Relaxed crystal structures

Co2Au2Se5 (P63/mmc), relaxed in r2SCAN+rVV10:
{"group": "P6_3/mmc", "cell": {"a": 3.466, "c": 32.654}, "sites": [["Co", "4e", 0, 0, 0.0791], ["Au", "4f", "1/3", "2/3", 0.6924], ["Se", "2c", "1/3", "2/3", 0.25], ["Se", "4f", "1/3", "2/3", 0.0407], ["Se", "4f", "1/3", "2/3", 0.617]]}

Co2Au2Se5 (P2/m), relaxed in r2SCAN+rVV10:
{"group": "P2/m", "cell": {"a": 5.897, "b": 3.504, "c": 18.4, "beta": 92.6}, "sites": [["Au", "1a", 0, 0, 0], ["Au", "1e", 0.5, 0.5, 0], ["Au", "1c", 0, 0, 0.5], ["Au", "1h", 0.5, 0.5, 0.5], ["Se", "2m", 0.0189, 0, 0.132], ["Se", "2n", 0.5181, 0.5, 0.1326], ["Co", "2m", 0.3638, 0, 0.1994], ["Co", "2n", 0.8678, 0.5, 0.1989], ["Se", "2m", 0.7119, 0, 0.2682], ["Se", "2n", 0.2129, 0.5, 0.2713], ["Se", "2n", 0.8184, 0.5, 0.4223]]}

CoAuSe2 (R-3m), relaxed in r2SCAN+rVV10:
{"group": "R-3m", "cell": {"a": 3.512, "c": 21.787}, "sites": [["Au", "3a", 0, 0, 0], ["Co", "3b", 0, 0, 0.5], ["Se", "6c", 0, 0, 0.1113]]}

Co2Au2Se5 (P2/m), relaxed in r2SCAN+rVV10:
{"group": "P2/m", "cell": {"a": 13.236, "b": 3.587, "c": 7.562, "beta": 93.29}, "sites": [["Co", "1a", 0, 0, 0], ["Co", "2n", 0.2243, 0.5, 0.9261], ["Co", "1d", 0.5, 0, 0], ["Au", "1h", 0.5, 0.5, 0.5], ["Au", "1f", 0, 0.5, 0.5], ["Au", "2m", 0.1885, 0, 0.4318], ["Se", "2n", 0.9498, 0.5, 0.1815], ["Se", "2m", 0.1692, 0, 0.1103], ["Se", "2n", 0.3872, 0.5, 0.0775], ["Se", "2m", 0.2561, 0, 0.7378], ["Se", "2m", 0.4417, 0, 0.7093]]}

Co2Au2Se5 (P21/m), relaxed in r2SCAN+rVV10:
{"group": "P2_1/m", "cell": {"a": 5.969, "b": 3.524, "c": 68.581, "beta": 90.78}, "sites": [["Se", "2e", 0.4213, 0.25, 0.0192], ["Se", "2e", 0.9223, 0.75, 0.0191], ["Co", "2e", 0.7616, 0.25, 0.0373], ["Co", "2e", 0.2607, 0.75, 0.0375], ["Se", "2e", 0.0996, 0.25, 0.0552], ["Se", "2e", 0.6023, 0.75, 0.0551], ["Au", "2e", 0.0912, 0.25, 0.0907], ["Au", "2e", 0.6212, 0.75, 0.0905], ["Se", "2e", 0.11, 0.25, 0.1261], ["Se", "2e", 0.6128, 0.75, 0.1259], ["Co", "2e", 0.4518, 0.25, 0.1437], ["Co", "2e", 0.9507, 0.75, 0.1439], ["Se", "2e", 0.79, 0.25, 0.1621], ["Se", "2e", 0.2912, 0.75, 0.1619], ["Se", "2e", 0.134, 0.25, 0.2003], ["Se", "2e", 0.6323, 0.75, 0.2005], ["Co", "2e", 0.4718, 0.25, 0.2187], ["Co", "2e", 0.9736, 0.75, 0.2184], ["Se", "2e", 0.8145, 0.25, 0.2362], ["Se", "2e", 0.3111, 0.75, 0.2365], ["Au", "2e", 0.8372, 0.25, 0.2716], ["Au", "2e", 0.2987, 0.75, 0.272], ["Se", "2e", 0.8258, 0.25, 0.307], ["Se", "2e", 0.3204, 0.75, 0.3074], ["Co", "2e", 0.1596, 0.25, 0.3253], ["Co", "2e", 0.6666, 0.75, 0.3247], ["Se", "2e", 0.5033, 0.25, 0.3429], ["Se", "2e", 1.0012, 0.75, 0.3442], ["Se", "2e", 0.576, 0.75, 0.383], ["Au", "2e", 0.7503, 0.25, 0.4035], ["Au", "2e", 0.2481, 0.75, 0.4032], ["Se", "2e", 0.9249, 0.75, 0.4241], ["Se", "2e", 0.4099, 0.25, 0.4472], ["Au", "2e", 0.5837, 0.75, 0.4679], ["Au", "2e", 0.0837, 0.25, 0.4679], ["Se", "2e", 0.7572, 0.25, 0.4885]]}

Co2Au2Se5 (C2/m), relaxed in r2SCAN+rVV10:
{"group": "C2/m", "cell": {"a": 19.439, "b": 3.483, "c": 11.257, "beta": 102.36}, "sites": [["Au", "2a", 0, 0, 0], ["Au", "2c", 0, 0, 0.5], ["Au", "4i", 0.5691, 0, 0.3226], ["Co", "4i", 0.3607, 0, 0.1871], ["Co", "4i", 0.7875, 0, 0.3924], ["Se", "4i", 0.4737, 0, 0.1429], ["Se", "4i", 0.8201, 0, 0.0497], ["Se", "4i", 0.8943, 0, 0.3321], ["Se", "4i", 0.3182, 0, 0.5363], ["Se", "4i", 0.2533, 0, 0.2501]]}

Co2Au2Se5 (C2/m), relaxed in r2SCAN+rVV10:
{"group": "C2/m", "cell": {"a": 16.855, "b": 3.468, "c": 14.339, "beta": 97.51}, "sites": [["Au", "2a", 0, 0, 0], ["Au", "2d", 0, 0.5, 0.5], ["Au", "4i", 0.9098, 0, 0.3458], ["Co", "4i", 0.5855, 0, 0.2261], ["Co", "4i", 0.1954, 0, 0.4064], ["Se", "4i", 0.5985, 0, 0.0661], ["Se", "4i", -0.0092, 0, 0.2183], ["Se", "4i", 0.1864, 0, 0.2413], ["Se", "4i", 0.7917, 0, 0.4275], ["Se", "4i", 0.6026, 0, 0.3915]]}

Co2Au2Se5 (P21/m), relaxed in r2SCAN+rVV10:
{"group": "P2_1/m", "cell": {"a": 13.874, "b": 3.507, "c": 7.436, "beta": 86.79}, "sites": [["Co", "2e", 0.1074, 0.25, 0.939], ["Co", "2e", 0.3221, 0.75, 0.8325], ["Se", "2e", 0.4845, 0.75, 0.8845], ["Se", "2e", 0.267, 0.25, 0.0252], ["Se", "2e", 0.0562, 0.75, 0.1354], ["Se", "2e", 0.1604, 0.75, 0.7484], ["Se", "2e", 0.3743, 0.25, 0.6312], ["Au", "2e", 0.2919, 0.25, 0.349], ["Au", "2e", 0.1166, 0.75, 0.4364]]}

Co2Au2Se5 (Pm), relaxed in r2SCAN+rVV10:
{"group": "Pm", "cell": {"a": 5.856, "b": 3.636, "c": 63.282, "beta": 91.83}, "sites": [["Co", "1a", 0, 0, 0], ["Se", "1b", 0.8915, 0.5, 0.0215], ["Se", "1b", 0.0824, 0.5, 0.9767], ["Co", "1b", 0.5217, 0.5, 0.0369], ["Se", "1a", 0.6571, 0, 0.0593], ["Se", "1a", 0.3912, 0, 0.0138], ["Co", "1a", 0.0389, 0, 0.0752], ["Se", "1b", 0.9203, 0.5, 0.0976], ["Se", "1b", 0.1581, 0.5, 0.0526], ["Co", "1b", 0.5516, 0.5, 0.1134], ["Se", "1a", 0.6855, 0, 0.1359], ["Se", "1a", 0.4178, 0, 0.0909], ["Co", "1a", 0.0648, 0, 0.1516], ["Se", "1b", 0.9469, 0.5, 0.1741], ["Se", "1b", 0.183, 0.5, 0.1291], ["Co", "1b", 0.5781, 0.5, 0.1899], ["Se", "1a", 0.7119, 0, 0.2124], ["Se", "1a", 0.4446, 0, 0.1674], ["Co", "1a", 0.0917, 0, 0.2282], ["Se", "1b", 0.9737, 0.5, 0.2507], ["Se", "1b", 0.2097, 0.5, 0.2056], ["Co", "1b", 0.605, 0.5, 0.2664], ["Se", "1a", 0.7386, 0, 0.2889], ["Se", "1a", 0.4713, 0, 0.2439], ["Co", "1a", 0.1182, 0, 0.3047], ["Se", "1b", 1.0002, 0.5, 0.3272], ["Se", "1b", 0.2362, 0.5, 0.2822], ["Co", "1b", 0.6313, 0.5, 0.343], ["Se", "1a", 0.765, 0, 0.3655], ["Se", "1a", 0.4978, 0, 0.3204], ["Co", "1a", 0.1445, 0, 0.3812], ["Se", "1b", 0.0266, 0.5, 0.4037], ["Se", "1b", 0.2626, 0.5, 0.3587], ["Co", "1b", 0.6578, 0.5, 0.4195], ["Se", "1a", 0.7914, 0, 0.442], ["Se", "1a", 0.5243, 0, 0.397], ["Co", "1a", 0.1712, 0, 0.4578], ["Se", "1b", 0.0526, 0.5, 0.4803], ["Se", "1b", 0.2893, 0.5, 0.4352], ["Co", "1b", 0.6841, 0.5, 0.496], ["Se", "1a", 0.8181, 0, 0.5186], ["Se", "1a", 0.5507, 0, 0.4735], ["Co", "1a", 0.1943, 0, 0.5342], ["Se", "1b", 0.0799, 0.5, 0.5574], ["Se", "1b", 0.314, 0.5, 0.5118], ["Co", "1b", 0.7025, 0.5, 0.5717], ["Se", "1a", 0.8111, 0, 0.5951], ["Se", "1a", 0.5751, 0, 0.5499], ["Se", "1b", 0.3449, 0.5, 0.587], ["Se", "1a", 0.6379, 0, 0.9841], ["Au", "1a", 0.1038, 0, 0.6259], ["Au", "1a", 0.5771, 0, 0.6277], ["Au", "1b", 0.3471, 0.5, 0.6528], ["Au", "1b", -0.1463, 0.5, 0.6519], ["Au", "1a", 0.1072, 0, 0.6777], ["Au", "1a", 0.6106, 0, 0.6779], ["Au", "1b", 0.3571, 0.5, 0.7036], ["Au", "1b", -0.1208, 0.5, 0.7038], ["Au", "1a", 0.1178, 0, 0.7321], ["Au", "1a", 0.6333, 0, 0.7264], ["Se", "1b", 0.5251, 0.5, 0.7574], ["Au", "1a", 0.7016, 0, 0.7804], ["Au", "1b", 0.137, 0.5, 0.7699], ["Se", "1b", 0.894, 0.5, 0.8011], ["Se", "1a", 0.3603, 0, 0.8243], ["Au", "1b", 0.5331, 0.5, 0.8465], ["Au", "1a", 0.0326, 0, 0.8468], ["Se", "1a", 0.7022, 0, 0.8689], ["Se", "1b", 0.188, 0.5, 0.8934], ["Au", "1a", 0.3581, 0, 0.9157], ["Au", "1b", 0.8585, 0.5, 0.9155], ["Se", "1b", 0.5314, 0.5, 0.9378]]}

Co2Au2Se5 (Pm), relaxed in r2SCAN+rVV10:
{"group": "Pm", "cell": {"a": 4.806, "b": 3.633, "c": 78.147, "beta": 90.25}, "sites": [["Co", "1a", 0, 0, 0], ["Se", "1b", 0.2868, 0.5, 0.9901], ["Se", "1b", 0.6985, 0.5, 0.0086], ["Co", "1b", 0.4975, 0.5, 0.0371], ["Se", "1a", 0.2026, 0, 0.0276], ["Se", "1a", 0.791, 0, 0.0465], ["Co", "1a", -0.0006, 0, 0.0746], ["Se", "1b", 0.2921, 0.5, 0.0651], ["Se", "1b", 0.7064, 0.5, 0.084], ["Co", "1b", 0.5025, 0.5, 0.1121], ["Se", "1a", 0.208, 0, 0.1026], ["Se", "1a", 0.797, 0, 0.1215], ["Co", "1a", 0.0054, 0, 0.1496], ["Se", "1b", 0.2987, 0.5, 0.1401], ["Se", "1b", 0.7124, 0.5, 0.159], ["Co", "1b", 0.5083, 0.5, 0.1871], ["Se", "1a", 0.214, 0, 0.1777], ["Se", "1a", 0.8029, 0, 0.1966], ["Co", "1a", 0.0112, 0, 0.2246], ["Se", "1b", 0.3042, 0.5, 0.2152], ["Se", "1b", 0.7181, 0.5, 0.2341], ["Co", "1b", 0.514, 0.5, 0.2622], ["Se", "1a", 0.2195, 0, 0.2527], ["Se", "1a", 0.8085, 0, 0.2716], ["Co", "1a", 0.0167, 0, 0.2997], ["Se", "1b", 0.3098, 0.5, 0.2902], ["Se", "1b", 0.7236, 0.5, 0.3091], ["Co", "1b", 0.5194, 0.5, 0.3372], ["Se", "1a", 0.2249, 0, 0.3278], ["Se", "1a", 0.8138, 0, 0.3467], ["Co", "1a", 0.0218, 0, 0.3747], ["Se", "1b", 0.3149, 0.5, 0.3653], ["Se", "1b", 0.7288, 0.5, 0.3842], ["Co", "1b", 0.5246, 0.5, 0.4123], ["Se", "1a", 0.23, 0, 0.4028], ["Se", "1a", 0.8192, 0, 0.4217], ["Co", "1a", 0.0271, 0, 0.4498], ["Se", "1b", 0.3202, 0.5, 0.4403], ["Se", "1b", 0.734, 0.5, 0.4592], ["Co", "1b", 0.5308, 0.5, 0.4872], ["Se", "1a", 0.2354, 0, 0.4778], ["Se", "1a", 0.8248, 0, 0.4967], ["Co", "1a", 0.0352, 0, 0.5248], ["Se", "1b", 0.3265, 0.5, 0.5153], ["Se", "1b", 0.7409, 0.5, 0.5343], ["Co", "1b", 0.5454, 0.5, 0.5619], ["Se", "1a", 0.2442, 0, 0.5529], ["Se", "1a", 0.8361, 0, 0.5715], ["Se", "1b", 0.3379, 0.5, 0.5899], ["Au", "1a", 0.5719, 0, 0.6067], ["Se", "1b", 0.8013, 0.5, 0.6236], ["Au", "1b", 0.4476, 0.5, 0.6455], ["Se", "1b", 0.0989, 0.5, 0.6678], ["Au", "1a", 0.3295, 0, 0.6844], ["Se", "1b", 0.56, 0.5, 0.701], ["Au", "1b", 0.2107, 0.5, 0.7232], ["Se", "1b", 0.8617, 0.5, 0.7455], ["Au", "1a", 1.0937, 0, 0.762], ["Se", "1b", 0.3254, 0.5, 0.7787], ["Au", "1b", 0.9836, 0.5, 0.8014], ["Se", "1b", 0.5853, 0.5, 0.8204], ["Au", "1a", 0.441, 0, 0.8424], ["Au", "1b", 0.9797, 0.5, 0.8423], ["Au", "1b", 0.3752, 0.5, 0.8687], ["Au", "1a", 0.8827, 0, 0.8693], ["Au", "1a", 0.4648, 0, 0.8951], ["Au", "1b", 0.9623, 0.5, 0.896], ["Au", "1b", 0.5493, 0.5, 0.9219], ["Au", "1a", 1.041, 0, 0.9224], ["Au", "1a", 0.434, 0, 0.9481], ["Au", "1b", 0.9904, 0.5, 0.9496], ["Se", "1a", 0.8231, 0, 0.9703]]}

Co2Au2Se5 (Pm), relaxed in r2SCAN+rVV10:
{"group": "Pm", "cell": {"a": 4.789, "b": 3.628, "c": 79.49, "beta": 88.79}, "sites": [["Co", "1a", 0, 0, 0], ["Se", "1b", 0.2625, 0.5, 0.9889], ["Se", "1b", 0.7044, 0.5, 0.0081], ["Co", "1b", 0.4954, 0.5, 0.0359], ["Se", "1a", 0.2071, 0, 0.0265], ["Se", "1a", 0.7841, 0, 0.0451], ["Co", "1a", 0.9826, 0, 0.0727], ["Se", "1b", 0.2799, 0.5, 0.0633], ["Se", "1b", 0.6867, 0.5, 0.082], ["Co", "1b", 0.471, 0.5, 0.1097], ["Se", "1a", 0.1808, 0, 0.1003], ["Se", "1a", 0.7618, 0, 0.119], ["Co", "1a", 0.9584, 0, 0.1466], ["Se", "1b", 0.2555, 0.5, 0.1373], ["Se", "1b", 0.6618, 0.5, 0.1559], ["Co", "1b", 0.4455, 0.5, 0.1836], ["Se", "1a", 0.1553, 0, 0.1742], ["Se", "1a", 0.736, 0, 0.1929], ["Co", "1a", 0.9326, 0, 0.2205], ["Se", "1b", 0.2294, 0.5, 0.2112], ["Se", "1b", 0.6357, 0.5, 0.2299], ["Co", "1b", 0.4196, 0.5, 0.2575], ["Se", "1a", 0.1294, 0, 0.2482], ["Se", "1a", 0.71, 0, 0.2668], ["Co", "1a", 0.9068, 0, 0.2945], ["Se", "1b", 0.2037, 0.5, 0.2852], ["Se", "1b", 0.6099, 0.5, 0.3038], ["Co", "1b", 0.394, 0.5, 0.3315], ["Se", "1a", 0.1036, 0, 0.3221], ["Se", "1a", 0.6843, 0, 0.3408], ["Co", "1a", 0.8809, 0, 0.3684], ["Se", "1b", 0.1777, 0.5, 0.3591], ["Se", "1b", 0.5842, 0.5, 0.3777], ["Co", "1b", 0.3682, 0.5, 0.4054], ["Se", "1a", 0.0775, 0, 0.396], ["Se", "1a", 0.6587, 0, 0.4147], ["Co", "1a", 0.8552, 0, 0.4423], ["Se", "1b", 0.152, 0.5, 0.433], ["Se", "1b", 0.5584, 0.5, 0.4516], ["Co", "1b", 0.3435, 0.5, 0.4792], ["Se", "1a", 0.0521, 0, 0.4699], ["Se", "1a", 0.6334, 0, 0.4886], ["Co", "1a", 0.8325, 0, 0.5162], ["Se", "1b", 0.1276, 0.5, 0.5068], ["Se", "1b", 0.5344, 0.5, 0.5256], ["Co", "1b", 0.3272, 0.5, 0.5528], ["Se", "1a", 0.0301, 0, 0.5439], ["Se", "1a", 0.6141, 0, 0.5622], ["Se", "1b", 0.1077, 0.5, 0.5803], ["Au", "1a", 0.3351, 0, 0.5969], ["Se", "1b", 0.5577, 0.5, 0.6135], ["Au", "1b", 0.1939, 0.5, 0.6351], ["Se", "1b", 0.835, 0.5, 0.657], ["Au", "1a", 0.0589, 0, 0.6734], ["Se", "1b", 0.2826, 0.5, 0.6898], ["Au", "1b", 0.9233, 0.5, 0.7117], ["Se", "1b", 0.5638, 0.5, 0.7336], ["Au", "1a", 0.7875, 0, 0.75], ["Se", "1b", 0.0113, 0.5, 0.7664], ["Au", "1b", 0.6517, 0.5, 0.7883], ["Se", "1b", 0.2858, 0.5, 0.8097], ["Au", "1a", 0.4922, 0, 0.8271], ["Se", "1b", 0.6643, 0.5, 0.8459], ["Au", "1b", 0.1672, 0.5, 0.8601], ["Au", "1b", 0.7555, 0.5, 0.8844], ["Au", "1a", 0.2782, 0, 0.8852], ["Au", "1a", 0.8474, 0, 0.9108], ["Au", "1b", 0.3529, 0.5, 0.9109], ["Au", "1a", 0.4223, 0, 0.9369], ["Au", "1b", 0.9461, 0.5, 0.937], ["Au", "1a", 0.9935, 0, 0.9648], ["Au", "1b", 0.55, 0.5, 0.9619]]}

Co2Au2Se5 (C2/m), relaxed in r2SCAN+rVV10:
{"group": "C2/m", "cell": {"a": 15.073, "b": 3.511, "c": 13.279, "beta": 106.3}, "sites": [["Co", "2a", 0, 0, 0], ["Co", "2c", 0, 0, 0.5], ["Co", "4i", 0.4678, 0, 0.2642], ["Au", "4i", 0.2354, 0, 0.3906], ["Au", "4i", 0.2914, 0, 0.7995], ["Se", "4i", 0.0644, 0, 0.3576], ["Se", "4i", 0.131, 0, 0.8104], ["Se", "4i", 0.1525, 0, 0.9959], ["Se", "4i", 0.405, 0, 0.4114], ["Se", "4i", 0.4608, 0, 0.872]]}
